Relaxed structures from a DFT study of ZrCp(NMe2)3 adsorbed on hydroxylated α-Al2O3(0001), with 15.3 bridging OH per nm²

They can include metastable forms and reference structures, such as a clean host or a free molecule. Learned potentials proposed many of the starting structures, and made any amorphous part.

A slab (Al49C11H44N3O84Zr), relaxed in r2SCAN+rVV10 with the first 35 atoms held:
192
Lattice="12.5758 0 0 -6.2879 10.891 0 0 0 31" pbc="T T F"
Al 0.001 0 5
Al 8.085 1.556 5
Al 3.594 3.112 5
Al -0.897 4.668 5
Al 7.187 6.224 5
Al 2.696 7.78 5
Al -1.796 9.335 5
O 11.002 0.59 5.137
O 1.299 1.069 5.137
O 3.871 1.453 5.137
O 6.511 2.146 5.137
O 9.383 2.625 5.137
O -0.621 3.009 5.137
O 2.019 3.702 5.137
O 4.892 4.181 5.137
O 7.464 4.565 5.137
O -2.472 5.258 5.137
O 0.401 5.737 5.137
O 2.972 6.121 5.137
O 5.612 6.814 5.137
O -4.091 7.293 5.137
O -1.519 7.677 5.137
O 1.121 8.369 5.137
O 3.994 8.848 5.137
O 6.565 9.233 5.137
O -3.37 9.925 5.137
O -0.498 10.404 5.137
O 2.074 10.789 5.137
Al 5.391 1.038 6.002
Al 0.899 2.594 6.002
Al 8.984 4.149 6.002
Al 4.492 5.705 6.002
Al 0.001 7.261 6.002
Al -4.49 8.817 6.002
Al 3.594 10.373 6.002
Al 2.694 0.52 6.281
Al 10.78 2.075 6.281
Al 6.289 3.63 6.281
Al 1.796 5.188 6.282
Al -2.693 6.742 6.281
Al 5.39 8.298 6.281
Al 0.899 9.854 6.281
O 4.271 0.069 7.283
O 6.788 0.558 7.275
O 9.6 0.931 7.277
O -0.216 1.621 7.28
O 2.296 2.116 7.28
O 5.104 2.487 7.28
O 7.87 3.174 7.281
O 10.384 3.67 7.279
O 0.613 4.046 7.279
O 3.377 4.735 7.279
O 5.892 5.226 7.275
O 8.701 5.6 7.28
O -1.117 6.293 7.283
O 1.398 6.784 7.277
O 4.21 7.156 7.278
O 6.973 7.842 7.281
O -3.093 8.34 7.282
O -0.287 8.713 7.279
O 2.481 9.399 7.279
O 4.996 9.892 7.277
O -4.776 10.268 7.282
Al 8.087 1.549 8.147
Al 7.188 6.218 8.148
Al -1.798 9.339 8.15
Al 0 0.002 8.15
Al 3.591 3.115 8.153
Al -0.896 4.669 8.158
Al 2.696 7.777 8.151
Al 5.382 1.044 8.611
Al 0.898 2.599 8.611
Al 8.987 4.142 8.613
Al 4.488 5.703 8.608
Al -0.005 7.268 8.614
Al -4.49 8.815 8.611
Al 3.595 10.367 8.61
O 8.364 0.118 9.457
O 11.193 0.46 9.466
O 1.105 0.967 9.472
O 3.861 1.69 9.471
O 6.696 2.027 9.466
O 9.208 2.512 9.465
O -0.616 3.224 9.47
O 2.199 3.604 9.469
O 4.713 4.071 9.453
O 7.462 4.776 9.461
O -2.283 5.136 9.47
O 0.208 5.639 9.463
O 2.973 6.357 9.456
O 5.797 6.689 9.467
O 8.298 7.183 9.475
O -1.53 7.911 9.473
O 1.304 8.267 9.461
O 3.813 8.743 9.469
O 6.567 9.431 9.47
O -3.197 9.824 9.48
O -0.685 10.303 9.458
Al 2.685 0.559 10.403
Al 10.797 2.06 10.386
Al 6.287 3.606 10.397
Al 1.798 5.223 10.395
Al -2.688 6.734 10.375
Al 5.392 8.27 10.392
Al 0.9 9.854 10.383
Al 8.076 1.567 10.714
Al 3.593 3.159 10.722
Al -0.893 4.68 10.74
Al 7.16 6.194 10.716
Al 2.676 7.811 10.726
Al -1.813 9.388 10.713
Al 6.277 10.852 10.719
O 4.068 0.027 11.604
O 6.941 0.443 11.593
H 4.807 0.659 11.65
O 9.613 1.085 11.563
O -0.444 1.472 11.634
O 2.381 2.096 11.607
O 5.106 2.655 11.586
O 7.679 3.089 11.613
O -2.012 3.54 11.621
H 8.43 3.705 11.624
O 0.651 4.324 11.635
O 3.194 4.69 11.587
O 6.023 5.085 11.587
H 3.941 5.311 11.601
O 8.718 5.769 11.557
O -1.333 6.227 11.612
O 1.522 6.707 11.572
H -0.567 6.827 11.648
O 4.211 7.319 11.579
O -2.994 8.286 11.629
O -0.294 8.894 11.571
O 2.272 9.331 11.626
O 5.165 9.733 11.62
H 3.012 9.96 11.648
O -4.75 10.562 11.631
H 0.4 1.931 11.713
H 1.07 3.461 11.744
O 6.757 7.697 11.653
H 7.596 8.172 11.67
H -4.316 9.739 11.874
H 7.314 0.156 12.43
H 9.789 1.335 12.47
H 2.644 1.822 12.5
H 5.25 2.906 12.51
H -1.614 3.278 12.455
H 6.318 4.819 12.46
H 8.906 5.934 12.48
H 1.752 6.394 12.45
H 4.332 7.646 12.471
H -2.602 7.986 12.455
H -0.114 9.137 12.479
H 5.567 9.484 12.456
H 0.882 0.856 13.702
H 1.671 4.607 13.696
H 7.216 1.911 13.781
H 4.069 5.758 13.804
H 7.491 4.15 13.917
H -3.211 10.597 13.927
H 0.736 2.526 14.26
H 5.807 1.067 14.42
C 1.126 1.541 14.521
C 6.493 1.898 14.607
C 2.215 4.838 14.603
H 6.252 5.225 14.616
N 5.778 3.169 14.662
C 6.741 4.254 14.716
C 3.485 5.456 14.661
N 2.559 1.591 14.757
C 3.081 0.232 14.889
H 4.108 0.24 15.268
H 0.59 1.186 15.416
H 7.036 1.689 15.543
Zr 3.837 3.066 15.476
H -3.805 10.546 15.61
H 7.304 4.264 15.664
C 1.82 4.533 15.928
C 3.874 5.535 16.021
H 0.906 4.038 16.221
H 4.8 5.942 16.4
C 2.844 4.963 16.805
N 4.319 2.214 17.298
H 6.189 3.155 17.441
H 2.471 1.249 17.534
H 2.845 4.864 17.881
C 3.339 1.549 18.127
C 5.458 2.647 18.075
H 3.756 0.643 18.593
H 5.966 1.795 18.552
H 2.981 2.196 18.946
H 5.171 3.341 18.883

A slab (Al49C11H44N3O84Zr), relaxed in r2SCAN+rVV10 with the first 35 atoms held:
192
Lattice="12.5758 0 0 -6.2879 10.891 0 0 0 31" pbc="T T F"
Al 0.001 0 5
Al 8.085 1.556 5
Al 3.594 3.112 5
Al -0.897 4.668 5
Al 7.187 6.224 5
Al 2.696 7.78 5
Al -1.796 9.335 5
O 11.002 0.59 5.137
O 1.299 1.069 5.137
O 3.871 1.453 5.137
O 6.511 2.146 5.137
O 9.383 2.625 5.137
O -0.621 3.009 5.137
O 2.019 3.702 5.137
O 4.892 4.181 5.137
O 7.464 4.565 5.137
O -2.472 5.258 5.137
O 0.401 5.737 5.137
O 2.972 6.121 5.137
O 5.612 6.814 5.137
O -4.091 7.293 5.137
O -1.519 7.677 5.137
O 1.121 8.369 5.137
O 3.994 8.848 5.137
O 6.565 9.233 5.137
O -3.37 9.925 5.137
O -0.498 10.404 5.137
O 2.074 10.789 5.137
Al 5.391 1.038 6.002
Al 0.899 2.594 6.002
Al 8.984 4.149 6.002
Al 4.492 5.705 6.002
Al 0.001 7.261 6.002
Al -4.49 8.817 6.002
Al 3.594 10.373 6.002
Al 2.696 0.519 6.28
Al 10.78 2.075 6.281
Al 6.289 3.631 6.281
Al 1.797 5.187 6.282
Al -2.694 6.742 6.28
Al 5.39 8.299 6.281
Al 0.899 9.854 6.281
O 4.276 0.066 7.279
O 6.79 0.56 7.277
O 9.599 0.933 7.279
O -0.216 1.622 7.281
O 2.297 2.115 7.278
O 5.107 2.49 7.279
O 7.869 3.177 7.281
O 10.383 3.671 7.279
O 0.614 4.044 7.28
O 3.377 4.732 7.282
O 5.89 5.226 7.279
O 8.699 5.601 7.278
O -1.115 6.29 7.279
O 1.399 6.783 7.279
O 4.208 7.156 7.28
O 6.97 7.845 7.28
O -3.092 8.338 7.278
O -0.283 8.713 7.278
O 2.479 9.4 7.281
O 4.992 9.893 7.279
O -4.775 10.268 7.279
Al -1.794 9.335 8.147
Al 0 -0.001 8.152
Al 8.088 1.555 8.151
Al 3.594 3.11 8.15
Al -0.897 4.668 8.152
Al 7.188 6.222 8.151
Al 2.696 7.778 8.152
Al 5.39 1.04 8.61
Al 0.893 2.594 8.612
Al 8.982 4.149 8.612
Al 4.488 5.706 8.613
Al -0.002 7.26 8.611
Al -4.494 8.818 8.61
Al 3.593 10.374 8.614
O 8.359 0.119 9.462
O 11.189 0.477 9.469
O 1.114 0.963 9.464
O 3.871 1.678 9.459
O 6.697 2.034 9.47
O 9.198 2.52 9.466
O -0.623 3.231 9.471
O 2.2 3.589 9.472
O 4.706 4.076 9.469
O 7.463 4.789 9.466
O -2.291 5.149 9.464
O 0.209 5.628 9.46
O 2.968 6.342 9.464
O 5.796 6.701 9.469
O 8.298 7.19 9.465
O -1.518 7.901 9.466
O 1.302 8.259 9.469
O 3.806 8.743 9.469
O 6.564 9.454 9.464
O -3.185 9.814 9.463
O -0.683 10.303 9.463
Al 2.698 0.519 10.38
Al 10.78 2.074 10.402
Al 6.293 3.629 10.389
Al 1.79 5.181 10.388
Al -2.694 6.741 10.385
Al 5.389 8.297 10.387
Al 0.9 9.853 10.385
Al 12.559 0.02 10.722
Al 8.068 1.575 10.721
Al 3.576 3.132 10.72
Al -0.926 4.682 10.724
Al 7.163 6.244 10.722
Al 2.671 7.793 10.725
Al -1.821 9.357 10.713
O 6.95 0.443 11.62
H 4.817 0.609 11.646
O 9.611 1.086 11.555
O -0.415 1.542 11.627
O 2.453 1.995 11.599
H 0.315 2.185 11.627
O 5.117 2.652 11.566
O 7.671 3.097 11.631
O -2.055 3.558 11.604
H 8.431 3.705 11.637
O 0.613 4.224 11.591
O 3.169 4.65 11.633
O 6.044 5.108 11.616
O 8.703 5.778 11.573
O -1.323 6.208 11.631
O 1.525 6.665 11.579
H -0.562 6.814 11.644
O 4.215 7.318 11.566
O 6.763 7.766 11.63
O -2.939 8.225 11.613
H 7.517 8.38 11.646
O -0.285 8.902 11.585
O 2.273 9.314 11.633
O 5.148 9.779 11.618
O -4.762 10.432 11.564
O -2.218 10.878 11.623
H 3.915 5.275 11.655
H 3.028 9.927 11.65
H 7.377 0.155 12.431
H 2.834 1.694 12.428
H 6.454 4.816 12.434
H -2.519 7.938 12.428
H 5.558 9.477 12.432
H 9.807 1.331 12.458
H 5.29 2.888 12.477
H -1.738 3.401 12.504
H 0.734 4.587 12.474
H 8.856 6.082 12.468
H 1.808 6.38 12.45
H 4.382 7.561 12.476
H -0.178 9.292 12.453
H -4.565 10.657 12.473
H 0.687 1.705 13.673
H 2.652 3.524 13.704
H 0.216 7.656 13.705
H 9.11 4.466 13.916
H 9.409 2.22 14.022
H 2.506 7.31 14.012
H 11.02 1.52 14.328
H 3.086 5.698 14.472
C 1.156 2.113 14.559
C 2.196 3.072 14.577
C 0.084 7.112 14.648
C 10.285 2.242 14.69
N -1.737 3.582 14.748
N 1.013 5.993 14.731
C 2.379 6.487 14.732
H -0.954 6.769 14.674
C 9.744 4.541 14.812
H -2.466 5.568 14.877
Zr 0.124 4.254 15.469
H 0.221 7.818 15.483
H 9.916 1.897 15.67
H 9.103 4.368 15.691
H 2.666 6.899 15.713
C 0.775 1.857 15.9
C 2.457 3.404 15.93
H -0.004 1.182 16.223
H 3.184 4.122 16.281
C 1.582 2.652 16.748
N -0.512 4.995 17.29
H -1.979 3.509 17.51
H 0.931 6.508 17.45
H 1.532 2.686 17.826
C -1.444 4.251 18.109
C 0.222 5.962 18.076
H -0.454 6.697 18.539
H -2.193 4.913 18.567
H -0.939 3.718 18.933
H 0.787 5.487 18.895

A slab (Al49C11H44N3O84Zr), relaxed in r2SCAN+rVV10 with the first 35 atoms held:
192
Lattice="12.5758 0 0 -6.2879 10.891 0 0 0 31" pbc="T T F"
Al 0.001 0 5
Al 8.085 1.556 5
Al 3.594 3.112 5
Al -0.897 4.668 5
Al 7.187 6.224 5
Al 2.696 7.78 5
Al -1.796 9.335 5
O 11.002 0.59 5.137
O 1.299 1.069 5.137
O 3.871 1.453 5.137
O 6.511 2.146 5.137
O 9.383 2.625 5.137
O -0.621 3.009 5.137
O 2.019 3.702 5.137
O 4.892 4.181 5.137
O 7.464 4.565 5.137
O -2.472 5.258 5.137
O 0.401 5.737 5.137
O 2.972 6.121 5.137
O 5.612 6.814 5.137
O -4.091 7.293 5.137
O -1.519 7.677 5.137
O 1.121 8.369 5.137
O 3.994 8.848 5.137
O 6.565 9.233 5.137
O -3.37 9.925 5.137
O -0.498 10.404 5.137
O 2.074 10.789 5.137
Al 5.391 1.038 6.002
Al 0.899 2.594 6.002
Al 8.984 4.149 6.002
Al 4.492 5.705 6.002
Al 0.001 7.261 6.002
Al -4.49 8.817 6.002
Al 3.594 10.373 6.002
Al 2.696 0.519 6.28
Al 10.78 2.075 6.281
Al 6.289 3.631 6.281
Al 1.797 5.187 6.281
Al -2.694 6.742 6.281
Al 5.39 8.299 6.281
Al 0.899 9.854 6.281
O 4.276 0.066 7.281
O 6.789 0.559 7.279
O 9.598 0.933 7.28
O -0.216 1.62 7.28
O 2.297 2.115 7.278
O 5.106 2.489 7.278
O 7.868 3.177 7.281
O 10.38 3.672 7.278
O 0.615 4.044 7.279
O 3.376 4.733 7.281
O 5.89 5.227 7.277
O 8.699 5.601 7.278
O -1.116 6.288 7.281
O 1.398 6.782 7.279
O 4.207 7.157 7.279
O 6.97 7.845 7.278
O -3.092 8.339 7.278
O -0.284 8.711 7.279
O 2.478 9.401 7.281
O 4.992 9.894 7.278
O -4.774 10.268 7.278
Al 7.187 6.222 8.147
Al 8.086 1.556 8.153
Al 3.594 3.11 8.15
Al -0.898 4.665 8.15
Al 2.695 7.778 8.152
Al -1.795 9.334 8.151
Al -6.286 10.889 8.15
Al 5.389 1.038 8.611
Al 0.894 2.595 8.612
Al 8.98 4.149 8.611
Al 4.486 5.706 8.611
Al -0.003 7.261 8.613
Al -4.493 8.818 8.61
Al 3.591 10.374 8.612
O 8.361 0.121 9.466
O 11.185 0.476 9.471
O 1.114 0.966 9.466
O 3.872 1.677 9.464
O 6.695 2.035 9.468
O 9.196 2.521 9.468
O -0.63 3.229 9.458
O 2.204 3.588 9.468
O 4.705 4.077 9.466
O 7.46 4.788 9.462
O -2.294 5.146 9.474
O 0.211 5.63 9.465
O 2.968 6.344 9.466
O 5.794 6.703 9.463
O 8.298 7.188 9.463
O -1.522 7.899 9.467
O 1.303 8.258 9.469
O 3.805 8.744 9.466
O 6.566 9.457 9.46
O -3.186 9.813 9.468
O -0.685 10.298 9.465
Al 2.698 0.518 10.382
Al 10.777 2.07 10.397
Al 6.288 3.628 10.385
Al 1.794 5.185 10.392
Al -2.697 6.741 10.392
Al 5.39 8.297 10.38
Al 0.898 9.854 10.387
Al 12.557 0.022 10.721
Al 8.071 1.574 10.726
Al 3.571 3.135 10.721
Al -0.921 4.681 10.718
Al 7.16 6.244 10.712
Al 2.672 7.801 10.725
Al -1.818 9.354 10.722
O 0.621 4.2 11.547
O 6.925 0.451 11.597
H 4.833 0.594 11.643
O 9.605 1.113 11.587
O -0.418 1.541 11.63
O 2.461 1.994 11.62
H 0.328 2.165 11.649
O 5.113 2.662 11.575
O 7.668 3.106 11.623
O -2.041 3.557 11.615
H 8.426 3.717 11.604
O 3.169 4.654 11.631
O 6.035 5.115 11.605
O 8.696 5.778 11.574
O -1.314 6.208 11.63
O 1.539 6.67 11.604
H -0.558 6.82 11.641
O 4.213 7.324 11.568
O 6.765 7.764 11.623
O -2.946 8.224 11.609
H 7.52 8.376 11.643
O -0.278 8.88 11.572
O 2.271 9.325 11.63
O 5.155 9.77 11.609
H 3.016 9.95 11.649
O -4.766 10.437 11.57
O -2.215 10.877 11.628
H 3.918 5.274 11.652
H 7.295 0.192 12.444
H 2.906 1.678 12.411
H -1.645 3.248 12.437
H 6.421 4.857 12.445
H 1.901 6.381 12.444
H 5.59 9.46 12.407
H 9.776 1.385 12.499
H 5.26 2.955 12.473
H 0.749 4.385 12.477
H 8.786 6.081 12.478
H 4.381 7.587 12.473
H -2.572 7.953 12.451
H -0.11 9.148 12.475
H -4.608 10.719 12.471
H 8.367 3.888 13.689
H -2.15 5.604 13.669
H 4.328 10.455 13.831
H 8.471 0.092 13.954
H 1.598 4.926 14.034
H 1.625 2.501 14.073
H 7.907 1.717 14.397
H 0.055 5.746 14.364
H 11.897 0.519 14.553
C 8.822 4.338 14.561
C -2.672 5.25 14.553
C 10.857 0.211 14.684
C 8.586 0.911 14.681
N 9.964 1.364 14.709
C 0.757 5.002 14.743
N 0.12 3.715 14.941
C 1.135 2.675 15.041
H 0.704 1.73 15.383
Zr -1.769 3.093 15.556
H 4.498 10.501 15.604
H 8.255 0.504 15.651
H 1.2 5.386 15.677
H 1.912 2.946 15.774
C 8.5 4.054 15.911
C -2.332 5.532 15.901
H -1.535 6.18 16.234
H 7.731 3.376 16.253
C 9.377 4.795 16.74
N -1.265 2.328 17.411
H 9.703 0.982 17.471
H 0.356 3.621 17.722
H 9.387 4.789 17.82
C 10.432 1.444 18.142
C -0.295 2.949 18.285
H 10.993 0.634 18.632
H 0.34 2.196 18.776
H 9.875 1.973 18.935
H -0.774 3.535 19.087

A slab (Al49C11H44N3O84Zr), relaxed in r2SCAN+rVV10 with the first 35 atoms held:
192
Lattice="12.5758 0 0 -6.2879 10.891 0 0 0 31" pbc="T T F"
Al 0.001 0 5
Al 8.085 1.556 5
Al 3.594 3.112 5
Al -0.897 4.668 5
Al 7.187 6.224 5
Al 2.696 7.78 5
Al -1.796 9.335 5
O 11.002 0.59 5.137
O 1.299 1.069 5.137
O 3.871 1.453 5.137
O 6.511 2.146 5.137
O 9.383 2.625 5.137
O -0.621 3.009 5.137
O 2.019 3.702 5.137
O 4.892 4.181 5.137
O 7.464 4.565 5.137
O -2.472 5.258 5.137
O 0.401 5.737 5.137
O 2.972 6.121 5.137
O 5.612 6.814 5.137
O -4.091 7.293 5.137
O -1.519 7.677 5.137
O 1.121 8.369 5.137
O 3.994 8.848 5.137
O 6.565 9.233 5.137
O -3.37 9.925 5.137
O -0.498 10.404 5.137
O 2.074 10.789 5.137
Al 5.391 1.038 6.002
Al 0.899 2.594 6.002
Al 8.984 4.149 6.002
Al 4.492 5.705 6.002
Al 0.001 7.261 6.002
Al -4.49 8.817 6.002
Al 3.594 10.373 6.002
Al 2.696 0.519 6.282
Al 10.779 2.073 6.28
Al 6.289 3.631 6.281
Al 1.799 5.187 6.281
Al -2.694 6.744 6.28
Al 5.391 8.299 6.281
Al 0.898 9.855 6.281
O 4.273 0.066 7.278
O 6.788 0.559 7.274
O 9.595 0.931 7.279
O -0.218 1.622 7.283
O 2.295 2.115 7.28
O 5.105 2.489 7.277
O 7.87 3.179 7.277
O 10.383 3.669 7.279
O 0.613 4.044 7.281
O 3.379 4.732 7.282
O 5.894 5.229 7.279
O 8.703 5.602 7.278
O -1.112 6.286 7.283
O 1.399 6.779 7.281
O 4.21 7.156 7.277
O 6.972 7.848 7.281
O -3.091 8.34 7.277
O -0.283 8.708 7.277
O 2.477 9.398 7.28
O 4.991 9.893 7.279
O -4.777 10.271 7.282
Al -0.899 4.664 8.148
Al 2.698 7.777 8.148
Al -1.795 9.336 8.149
Al 8.081 1.555 8.151
Al 3.595 3.108 8.155
Al 7.193 6.226 8.151
Al 6.285 10.889 8.155
Al 5.387 1.037 8.613
Al 0.897 2.592 8.608
Al 8.979 4.149 8.608
Al 4.501 5.705 8.609
Al -0.002 7.26 8.611
Al -4.492 8.824 8.615
Al 3.583 10.371 8.612
O 8.349 0.115 9.462
O 11.182 0.474 9.467
O 1.102 0.976 9.482
O 3.87 1.679 9.463
O 6.698 2.038 9.456
O 9.189 2.516 9.457
O -0.623 3.223 9.479
O 2.204 3.592 9.465
O 4.718 4.075 9.466
O 7.471 4.794 9.462
O -2.283 5.144 9.465
O 0.22 5.621 9.477
O 2.978 6.346 9.457
O 5.801 6.707 9.466
O 8.303 7.191 9.465
O -1.519 7.895 9.464
O 1.302 8.248 9.471
O 3.807 8.742 9.465
O 6.566 9.462 9.471
O -3.194 9.817 9.472
O -0.685 10.291 9.451
Al 2.691 0.538 10.414
Al 10.744 2.058 10.376
Al 6.309 3.636 10.394
Al 1.821 5.182 10.358
Al -2.689 6.74 10.386
Al 5.392 8.3 10.39
Al 0.89 9.848 10.396
Al 12.555 0.026 10.73
Al 8.037 1.561 10.728
Al 3.633 3.123 10.733
Al -0.919 4.676 10.714
Al 7.172 6.253 10.722
Al 2.671 7.796 10.717
Al -1.822 9.362 10.712
O 9.579 1.083 11.547
O 4.072 0 11.593
O 6.902 0.441 11.587
H 4.818 0.621 11.619
O 2.511 2.026 11.645
O 5.161 2.664 11.556
O 7.68 3.1 11.621
O 10.507 3.559 11.588
H 8.448 3.696 11.629
O 0.626 4.15 11.608
O 3.175 4.656 11.602
O 6.044 5.125 11.593
H 3.924 5.276 11.632
O 8.712 5.776 11.572
O -1.303 6.193 11.634
O 1.553 6.641 11.611
O 4.21 7.322 11.571
O 6.765 7.771 11.629
O -2.931 8.219 11.615
O -0.289 8.881 11.577
O 2.267 9.312 11.616
O 5.142 9.779 11.615
H 3.006 9.943 11.632
O -4.774 10.476 11.599
O -0.505 1.518 11.657
H 0.097 2.264 11.741
H 1.715 2.569 11.697
H -0.558 6.819 11.655
H 7.513 8.391 11.669
H 6.395 4.831 12.436
H 1.99 6.355 12.418
H -2.516 7.904 12.422
H 5.547 9.5 12.44
H 7.081 0.216 12.51
H 9.772 1.271 12.463
H 5.349 2.7 12.499
H -1.783 3.307 12.467
H 0.745 4.555 12.47
H 8.857 6.052 12.476
H 4.38 7.59 12.473
H -0.128 9.195 12.469
H -4.591 10.806 12.482
H 3.02 1.237 13.686
H 4.785 4.584 13.763
H 1.401 8.665 13.841
H -2.289 9.68 13.765
H 2.742 10.556 13.851
H 7.288 3.945 13.997
H 3.612 3.385 14.263
H 8.476 1.206 14.523
C 3.256 0.693 14.593
C 4.536 3.876 14.563
H -0.189 8.644 14.634
C -2.494 10.278 14.639
C 8.452 0.121 14.667
C 0.82 9.057 14.687
N 0.793 10.512 14.673
N 5.597 2.909 14.787
C 6.876 3.589 14.952
H 7.625 2.92 15.39
Zr 5.637 0.94 15.467
H 4.343 4.472 15.47
H 6.783 4.446 15.636
H 1.286 8.668 15.608
H 2.688 10.788 15.61
C 3.161 1.166 15.926
C -2.249 9.947 15.994
H 2.808 2.141 16.23
H -1.826 9.023 16.363
C 3.644 0.157 16.791
N 6.54 1.259 17.302
H 1.072 10.222 17.419
H 5.737 3.179 17.57
H 3.714 0.219 17.867
C 7.114 0.175 18.068
C 6.196 2.376 18.153
H 8.04 0.488 18.574
H 7.086 2.79 18.651
H 5.488 2.09 18.949
H 0.14 10.701 18.852

The free adsorbate (C11H23N3Zr), relaxed in r2SCAN+rVV10:
38
C11H23N3Zr
Zr -0.105 0.241 -0.022
C -2.289 1.628 -0.107
C -1.616 1.881 -1.329
C -0.424 2.576 -1.038
C -0.347 2.737 0.365
C -1.507 2.159 0.938
H -3.227 1.106 0.006
H -1.952 1.591 -2.314
H 0.313 2.904 -1.756
H 0.448 3.225 0.91
H -1.737 2.119 1.992
C -0.633 -2.585 -0.504
N -1.217 -1.293 -0.832
C -2.45 -1.466 -1.559
H -1.307 -3.192 0.119
H -0.411 -3.165 -1.412
H 0.305 -2.466 0.048
H -3.186 -2.044 -0.977
H -2.287 -2.016 -2.498
H -2.897 -0.506 -1.809
C 1.659 -0.533 2.506
N 0.357 -0.386 1.9
C -0.702 -0.618 2.856
H 1.818 0.181 3.33
H 1.793 -1.541 2.93
H 2.447 -0.379 1.766
H -0.631 -1.624 3.299
H -0.682 0.104 3.689
H -1.684 -0.545 2.378
C 2.083 -0.709 -2.099
N 1.713 0.134 -0.984
C 2.733 1.12 -0.705
H 3.013 -1.26 -1.894
H 2.252 -0.122 -3.015
H 1.297 -1.436 -2.307
H 3.687 0.647 -0.432
H 2.928 1.772 -1.572
H 2.442 1.761 0.133
